Relaxed structures from a DFT study of the gas-phase reaction Ru(C2H5)Cp(CO) + cyclo[NHSiH2NHSiH2] → RuH(cyclo[NSiH2NHSiH2])(C2H5)Cp(CO); second reactant: a molecular model of a silazane ring of two Si, surface modeled: silicon nitride

They can include metastable forms and fragments. Learned potentials proposed many of the starting structures.

A free molecule (8 C, 16 H, 2 N, 1 O, 1 Ru and 2 Si atoms, singlet), relaxed in ωB97X-D3(BJ):
30
pbc="F F F"
Ru -0.897 0.34 0.075
C -0.85 -1.791 0.005
H -1.668 -2.201 0.619
H 0.078 -2.073 0.529
C -0.875 -2.401 -1.389
H -1.842 -2.224 -1.89
H -0.715 -3.493 -1.353
H -0.084 -1.966 -2.018
C -0.678 2.363 1.111
H -0.38 3.279 0.605
C 0.191 1.455 1.773
H 1.277 1.532 1.804
C -0.571 0.382 2.313
H -0.178 -0.466 2.87
C -1.94 0.621 1.978
H -2.786 -0.002 2.265
C -2.007 1.843 1.226
H -2.917 2.313 0.853
C -1.275 0.754 -1.703
O -1.509 1.01 -2.791
H -2.263 -0.335 -0.259
N 0.986 0.034 -0.688
Si 2.098 1.179 -1.32
H 1.974 2.552 -0.736
H 2.121 1.376 -2.8
N 3.405 0.22 -0.691
H 4.347 0.1 -1.02
Si 2.26 -0.952 -0.093
H 2.261 -1.131 1.393
H 2.437 -2.318 -0.669

The reactants' complex (8 C, 16 H, 2 N, 1 O, 1 Ru and 2 Si atoms, singlet), relaxed in ωB97X-D3(BJ):
30
pbc="F F F"
Ru 0.811 0.295 -0.472
C 0.639 -1.541 0.668
H 0.292 -2.415 0.091
H -0.123 -1.361 1.439
C 1.958 -1.921 1.347
H 2.363 -1.096 1.954
H 2.738 -2.201 0.621
H 1.817 -2.786 2.02
C 1.989 1.673 0.87
H 2.998 1.466 1.224
C 1.639 2.376 -0.335
H 2.334 2.799 -1.058
C 0.218 2.446 -0.397
H -0.365 2.906 -1.193
C -0.323 1.783 0.75
H -1.377 1.673 0.997
C 0.781 1.321 1.53
H 0.704 0.763 2.463
C 2.092 -0.667 -1.418
O 2.869 -1.262 -2.016
N -2.446 0.213 -1.763
H -2.382 0.94 -2.451
Si -3.584 -0.118 -0.516
H -4.028 1.085 0.253
H -4.825 -0.847 -0.901
N -2.364 -1.079 0.233
H -2.433 -1.856 0.864
Si -1.199 -0.794 -1.051
H 0.153 0.243 -1.926
H -0.944 -2.039 -1.825
